Relaxed structures: R-3 La4Ti3O12(0001) on Pnma NdGaO3(110)

2 cells of La4Ti3O12(0001) on 1 of NdGaO3(110), with [1-210] along [001]; the film is strained by −1.5% and −2.3% in the plane and +1.7% along its normal. The learned potential PET-MAD placed the film on the substrate, for up to three pairs of terminations. DFT then relaxed up to 6 Å on each side of the interface, with the rest of the substrate held and the rest of the film rigid, and the same atoms of each slab alone.

The interface (18 Ga, 24 La, 18 Nd, 126 O and 18 Ti atoms), relaxed in r2SCAN+rVV10:
204
Lattice="5.4229 0 0 0 9.4709 0 0 0 60.48" pbc="T T F"
O 2.626 8.826 6.787
Nd 2.816 1.594 7.152
O 5.228 1.538 7.356
O 3.669 3.821 7.515
Ga 2.734 7.979 8.322
Ga 5.256 3.187 8.35
O 1.597 2.389 9.053
Nd 0.059 0.197 9.323
O 3.882 6.921 9.282
O 1.235 7.53 9.342
O 3.055 0.134 9.378
O 0.366 4.743 9.361
Nd 2.768 4.691 9.458
O 4.287 2.499 9.848
Ga 0.015 6.382 10.331
Ga 2.708 1.701 10.585
O 1.177 0.795 11.32
Nd 2.7 8.044 11.482
O 2.367 3.314 11.614
O 4.204 5.38 11.584
O 1.494 5.946 11.64
O 5.102 7.997 11.592
Nd 5.407 3.243 11.79
O 3.865 0.953 11.985
Ga 0 0.12 12.767
Ga 2.712 4.855 12.767
O 1.566 8.648 13.52
Nd 0.056 6.565 13.689
O 0.434 1.743 13.81
O 3.857 3.662 13.871
O 1.146 4.45 13.903
O 3.145 6.369 13.964
Nd 2.768 1.547 14.085
O 4.277 8.935 14.254
Ga 0 3.257 15.007
Ga 2.712 7.992 15.007
O 1.146 7.05 15.759
Nd 2.655 4.967 15.928
O 2.278 0.145 16.049
O 4.277 2.064 16.11
O 1.566 2.851 16.142
O 4.989 4.77 16.203
Nd 5.367 9.419 16.325
O 3.857 7.336 16.493
Ga 2.712 1.658 17.246
Ga 0 6.394 17.246
O 1.566 5.451 17.998
Nd 0.056 3.369 18.167
O 3.857 0.465 18.349
O 0.434 8.017 18.288
O 1.146 1.253 18.381
O 3.145 3.172 18.442
Nd 2.768 7.821 18.564
O 4.277 5.738 18.733
Ga 0 0.06 19.485
Ga 2.712 4.795 19.485
O 1.146 3.853 20.237
Nd 2.655 1.77 20.406
O 2.278 6.419 20.528
O 4.277 8.338 20.589
O 1.566 9.125 20.621
O 4.989 1.573 20.682
Nd 5.367 6.222 20.803
O 3.857 4.139 20.972
Ga 5.421 3.205 21.73
Ga 2.717 7.949 21.74
O 1.524 2.257 22.447
Nd 0.022 0.137 22.631
O 0.423 4.851 22.775
O 3.901 6.81 22.801
O 3.111 0.019 22.898
Nd 2.74 4.716 22.925
O 1.183 7.504 22.934
O 4.203 2.539 23.172
Ga 2.653 1.636 23.935
Ga 5.42 6.422 24.111
O 1.097 0.73 24.645
O 2.151 3.288 24.932
O 4.229 5.164 24.878
Nd 2.638 8.162 24.912
Nd 5.249 3.026 25.189
O 4.947 8.008 25.15
O 1.606 6.001 25.314
O 3.768 0.955 25.51
Ga 2.774 4.764 25.959
Ga 0.075 0.082 26.169
O 1.677 8.799 26.976
O 0.276 1.8 27.118
O 3.711 3.731 27.1
Nd 2.518 1.572 27.576
O 4.441 8.509 28.777
La 4.931 3.646 29.073
La 2.099 7.823 29.103
O 1.861 3.349 29.241
O 3.522 5.729 29.412
O 1.227 0.596 29.511
O 3.867 1.572 29.513
O 0.799 5.862 29.551
Ti 4.925 0.144 30.093
Ti 2.181 4.856 30.274
O 3.373 8.894 31.316
La 2.238 1.705 31.389
O 3.587 3.825 31.352
O 0.64 8.381 31.393
O 0.833 4.152 31.642
La 4.845 6.36 31.556
O 5.224 1.555 31.75
O 2.416 6.305 31.73
Ti 4.921 3.205 32.639
Ti 2.145 8.004 32.585
O 1.9 0.192 33.596
O 3.562 2.316 33.693
O 4.587 4.929 33.669
O 3.652 7.538 33.735
O 0.932 7.055 33.765
La 4.873 0.132 33.855
O 0.848 2.788 33.908
La 2.144 4.853 33.883
Ti 2.158 1.7 35.049
Ti 4.87 6.435 35.049
O 3.389 0.61 35.896
O 0.59 1.179 35.888
O 2.488 3.314 35.895
O 0.677 5.345 35.896
O 3.302 5.914 35.888
O 5.199 8.05 35.895
La 4.875 3.277 36.199
La 2.164 8.013 36.199
La 4.868 0.125 37.919
La 2.157 4.86 37.919
O 1.831 0.091 38.225
O 3.731 2.221 38.229
O 0.929 2.792 38.222
O 4.543 4.826 38.225
O 1.019 6.957 38.229
O 3.641 7.528 38.222
Ti 2.161 1.705 39.072
Ti 4.872 6.44 39.072
La 4.877 3.282 40.26
La 2.165 8.018 40.26
O 3.362 0.669 40.392
O 0.663 1.169 40.386
O 2.443 3.286 40.375
O 0.65 5.404 40.392
O 3.375 5.904 40.386
O 5.155 8.022 40.375
Ti 4.872 0.126 41.48
Ti 2.16 4.862 41.48
O 4.588 1.706 42.575
O 0.947 3.815 42.574
O 3.663 4.318 42.574
O 1.877 6.442 42.575
O 3.658 8.55 42.574
O 0.951 9.054 42.574
La 2.156 1.701 42.697
La 4.867 6.437 42.697
Ti 4.87 3.278 43.888
Ti 2.158 8.014 43.888
O 2.488 0.157 44.734
O 0.677 2.188 44.735
O 3.302 2.757 44.728
O 5.199 4.893 44.734
O 3.389 6.924 44.735
O 0.59 7.493 44.728
La 4.875 0.12 45.038
La 2.164 4.856 45.038
La 2.157 1.703 46.758
La 4.868 6.439 46.758
O 4.543 1.669 47.064
O 1.019 3.8 47.068
O 3.641 4.371 47.061
O 1.831 6.404 47.064
O 3.731 8.535 47.068
O 0.929 9.106 47.061
Ti 4.872 3.283 47.911
Ti 2.161 8.019 47.911
La 4.877 0.125 49.099
La 2.165 4.861 49.099
O 2.455 0.133 49.201
O 0.651 2.239 49.219
O 3.369 2.758 49.214
O 5.166 4.869 49.201
O 3.363 6.974 49.219
O 0.658 7.493 49.214
Ti 2.165 1.705 50.281
Ti 4.876 6.44 50.281
O 0.987 0.648 51.422
O 3.667 1.196 51.408
O 1.855 3.254 51.426
O 3.699 5.383 51.422
O 0.956 5.932 51.408
O 4.566 7.99 51.426
La 4.873 3.281 51.607
La 2.161 8.016 51.607
Ti 4.877 0.127 52.76
Ti 2.166 4.862 52.76
La 2.169 1.709 53.621
O 5.281 1.713 53.565
O 3.319 3.711 53.571
O 0.582 4.434 53.553
O 2.569 6.449 53.565
La 4.88 6.445 53.621
O 0.607 8.447 53.571
O 3.294 9.17 53.553

The strained slab of R-3 La4Ti3O12(0001) alone (24 La, 72 O and 18 Ti atoms), relaxed in r2SCAN+rVV10:
114
Lattice="5.4229 0 0 0 9.4709 0 0 0 38.4" pbc="T T F"
La 4.84 3.285 7.039
La 2.128 8.021 7.039
O 0.999 0.56 7.114
O 3.692 1.284 7.093
O 1.727 3.285 7.101
O 3.711 5.295 7.114
O 0.981 6.02 7.093
O 4.439 8.021 7.101
Ti 4.841 0.133 7.914
Ti 2.129 4.869 7.914
La 2.134 1.713 9.084
La 4.845 6.448 9.084
O 5.136 1.736 9.252
O 3.338 3.814 9.273
O 0.603 4.338 9.251
O 2.425 6.472 9.252
O 0.626 8.549 9.273
O 3.315 9.073 9.251
Ti 4.841 3.293 10.391
Ti 2.13 8.028 10.391
O 1.852 0.131 11.469
O 3.636 2.247 11.466
O 0.932 2.75 11.452
O 4.564 4.866 11.469
O 0.924 6.983 11.466
O 3.644 7.486 11.452
La 4.841 0.136 11.572
La 2.13 4.871 11.572
Ti 2.133 1.716 12.768
Ti 4.845 6.452 12.768
O 3.364 0.626 13.615
O 0.565 1.195 13.608
O 2.463 3.331 13.615
O 0.652 5.361 13.615
O 3.277 5.931 13.608
O 5.174 8.066 13.615
La 4.85 3.294 13.918
La 2.139 8.029 13.918
La 4.843 0.141 15.638
La 2.132 4.877 15.638
O 1.807 0.107 15.945
O 3.706 2.238 15.948
O 0.904 2.809 15.941
O 4.518 4.842 15.945
O 0.994 6.973 15.948
O 3.616 7.544 15.941
Ti 2.136 1.721 16.791
Ti 4.847 6.457 16.791
La 4.852 3.299 17.979
La 2.14 8.034 17.979
O 3.337 0.685 18.111
O 0.638 1.185 18.106
O 2.418 3.303 18.095
O 0.625 5.421 18.111
O 3.35 5.921 18.106
O 5.13 8.038 18.095
Ti 4.847 0.143 19.199
Ti 2.135 4.878 19.199
O 4.563 1.723 20.295
O 0.922 3.831 20.293
O 3.638 4.335 20.294
O 1.852 6.458 20.295
O 3.633 8.567 20.293
O 0.926 9.07 20.294
La 2.131 1.718 20.417
La 4.842 6.453 20.417
Ti 4.845 3.295 21.607
Ti 2.133 8.03 21.607
O 3.277 2.774 22.447
O 0.565 7.509 22.447
O 2.463 0.174 22.454
O 0.652 2.204 22.454
O 5.174 4.909 22.454
O 3.364 6.94 22.454
La 4.85 0.137 22.757
La 2.139 4.872 22.757
La 2.132 1.72 24.477
La 4.843 6.455 24.477
O 4.518 1.685 24.784
O 0.994 3.816 24.788
O 3.616 4.387 24.78
O 1.807 6.421 24.784
O 3.706 8.552 24.788
O 0.904 9.123 24.78
Ti 4.847 3.3 25.63
Ti 2.136 8.035 25.63
La 4.852 0.142 26.818
La 2.14 4.877 26.818
O 2.43 0.149 26.921
O 0.627 2.255 26.938
O 3.345 2.774 26.933
O 5.141 4.885 26.921
O 3.338 6.991 26.938
O 0.633 7.51 26.933
Ti 2.14 1.721 28.001
Ti 4.851 6.457 28.001
O 0.962 0.664 29.141
O 3.642 1.212 29.127
O 1.83 3.271 29.146
O 3.674 5.399 29.141
O 0.931 5.948 29.127
O 4.541 8.006 29.146
La 4.848 3.297 29.326
La 2.136 8.033 29.326
Ti 4.852 0.143 30.48
Ti 2.141 4.878 30.48
La 2.144 1.726 31.341
O 5.256 1.73 31.284
O 3.294 3.728 31.29
O 0.557 4.451 31.273
O 2.544 6.465 31.284
La 4.855 6.461 31.341
O 0.582 8.463 31.29
O 3.269 9.186 31.273

The interface (18 Ga, 24 La, 18 Nd, 126 O and 18 Ti atoms), relaxed in r2SCAN+rVV10:
204
Lattice="5.4229 0 0 0 9.4709 0 0 0 60.48" pbc="T T F"
O 2.312 6.584 7.003
Nd 0.042 6.434 7.098
O 4.404 4.269 7.152
O 4.538 8.523 7.205
Ga 2.928 7.954 8.079
Ga 0.01 3.343 8.279
O 1.423 2.281 8.676
Nd 5.418 0.203 9.074
O 2.991 0.046 9.246
Nd 2.863 4.743 9.197
O 0.522 4.912 9.229
O 1.18 7.604 9.21
O 3.942 6.831 9.269
O 4.207 2.586 9.501
Ga 2.656 1.703 10.261
Ga 0.067 6.441 10.359
O 1.176 0.825 11.145
O 2.341 3.347 11.317
Nd 2.677 8.127 11.282
O 4.272 5.311 11.466
O 1.561 6.011 11.523
O 5.083 8.018 11.49
Nd 5.378 3.17 11.63
O 3.895 1.03 11.755
Ga 0 0.12 12.598
Ga 2.712 4.855 12.598
O 1.566 8.648 13.35
Nd 0.056 6.565 13.519
O 0.434 1.743 13.64
O 3.857 3.662 13.701
O 1.146 4.45 13.734
O 3.145 6.369 13.794
Nd 2.768 1.547 13.916
O 4.277 8.935 14.085
Ga 0 3.257 14.837
Ga 2.712 7.992 14.837
O 1.146 7.05 15.589
Nd 2.655 4.967 15.758
O 2.278 0.145 15.88
O 4.277 2.064 15.941
O 1.566 2.851 15.973
O 4.989 4.77 16.034
Nd 5.367 9.419 16.155
O 3.857 7.336 16.324
Ga 2.712 1.658 17.076
Ga 0 6.394 17.076
O 1.566 5.451 17.829
Nd 0.056 3.369 17.998
O 0.434 8.017 18.119
O 3.857 0.465 18.18
O 1.146 1.253 18.212
O 3.145 3.172 18.273
Nd 2.768 7.821 18.394
O 4.277 5.738 18.563
Ga 0 0.06 19.316
Ga 2.712 4.795 19.316
O 1.146 3.853 20.068
Nd 2.655 1.77 20.237
O 2.278 6.419 20.358
O 4.277 8.338 20.419
O 4.989 1.573 20.512
O 1.566 9.125 20.451
Nd 5.367 6.222 20.634
O 3.857 4.139 20.803
Ga 5.416 3.186 21.528
Ga 2.712 7.934 21.588
O 1.536 2.254 22.349
Nd 0.081 0.174 22.452
O 0.368 4.758 22.628
O 3.834 6.707 22.628
O 1.111 7.519 22.671
Nd 2.737 4.598 22.846
O 3.189 9.421 22.837
O 4.231 2.491 22.976
Ga 5.321 6.34 23.804
Ga 2.809 1.583 23.9
O 1.27 0.652 24.541
O 2.377 3.251 24.847
O 1.465 5.881 24.769
Nd 2.57 7.925 24.808
Nd 0.044 3.151 24.89
O 4.174 5.102 24.877
O 4.882 7.878 24.945
O 4.152 1.167 25.504
Ga 0.061 9.442 25.801
Ga 2.486 4.877 26.009
O 1.258 8.504 26.791
O 0.849 4.211 26.902
O 3.047 6.475 26.874
Nd 5.378 6.383 27.242
La 2.555 8.281 28.803
La 0.1 3.118 29.006
O 4.948 8.012 29.016
O 1.316 0.839 29.117
O 4.389 5.257 29.146
O 4.054 1.139 29.219
O 2.423 3.337 29.17
O 1.558 6.119 29.194
Ti 5.317 0.108 29.996
Ti 2.752 4.904 29.969
O 1.324 8.534 31.11
La 2.673 1.718 31.199
O 1.141 4.307 31.238
La 0.022 6.445 31.16
O 0.228 1.7 31.352
O 3.859 3.816 31.365
O 3.035 6.385 31.412
O 4.011 9.017 31.417
Ti 5.383 3.302 32.427
Ti 2.7 8.014 32.405
O 2.364 0.177 33.45
O 1.372 7.041 33.434
O 4.193 2.271 33.545
O 1.487 2.789 33.499
O 5.122 4.906 33.491
La 5.371 0.135 33.642
La 2.682 4.898 33.613
O 4.09 7.516 33.616
Ti 2.676 1.723 34.821
Ti 5.387 6.459 34.821
O 3.906 0.633 35.668
O 1.108 1.202 35.661
O 3.005 3.338 35.668
O 1.195 5.369 35.668
O 3.819 5.938 35.661
O 0.294 8.073 35.668
La 5.393 3.301 35.971
La 2.681 8.036 35.971
La 5.386 0.148 37.691
La 2.674 4.884 37.691
O 2.349 0.114 37.998
O 4.248 2.245 38.001
O 1.447 2.816 37.994
O 5.061 4.85 37.998
O 1.537 6.98 38.001
O 4.159 7.551 37.994
Ti 2.679 1.728 38.844
Ti 5.39 6.464 38.844
La 5.394 3.306 40.032
La 2.683 8.041 40.032
O 2.961 3.31 40.148
O 0.25 8.046 40.148
O 3.88 0.692 40.164
O 1.181 1.192 40.158
O 1.168 5.428 40.164
O 3.892 5.928 40.158
Ti 5.389 0.15 41.252
Ti 2.678 4.885 41.252
O 5.106 1.73 42.348
O 1.464 3.838 42.346
O 4.18 4.342 42.347
O 2.394 6.465 42.348
O 4.176 8.574 42.346
O 1.469 9.077 42.347
La 2.673 1.725 42.469
La 5.385 6.46 42.469
Ti 5.387 3.302 43.66
Ti 2.676 8.037 43.66
O 3.005 0.181 44.507
O 1.195 2.212 44.507
O 3.819 2.781 44.5
O 0.294 4.916 44.507
O 3.906 6.947 44.507
O 1.108 7.516 44.5
La 5.393 0.144 44.81
La 2.681 4.879 44.81
La 2.674 1.727 46.53
La 5.386 6.462 46.53
O 5.061 1.693 46.837
O 1.537 3.824 46.84
O 4.159 4.394 46.833
O 2.349 6.428 46.837
O 4.248 8.559 46.84
O 1.447 9.13 46.833
Ti 5.39 3.307 47.683
Ti 2.679 8.042 47.683
La 5.394 0.149 48.871
La 2.683 4.884 48.871
O 2.972 0.157 48.973
O 1.169 2.263 48.991
O 3.887 2.781 48.986
O 0.261 4.892 48.973
O 3.881 6.998 48.991
O 1.176 7.517 48.986
Ti 2.682 1.728 50.054
Ti 5.394 6.464 50.054
O 1.505 0.671 51.194
O 4.185 1.22 51.18
O 2.372 3.278 51.199
O 4.216 5.407 51.194
O 1.473 5.955 51.18
O 5.084 8.013 51.199
La 5.39 3.304 51.379
La 2.679 8.04 51.379
Ti 5.395 0.15 52.533
Ti 2.683 4.886 52.533
O 0.376 1.737 53.337
O 3.836 3.735 53.343
O 1.1 4.458 53.326
O 3.087 6.472 53.337
O 1.125 8.47 53.343
O 3.811 9.194 53.326
La 2.686 1.733 53.394
La 5.398 6.468 53.394
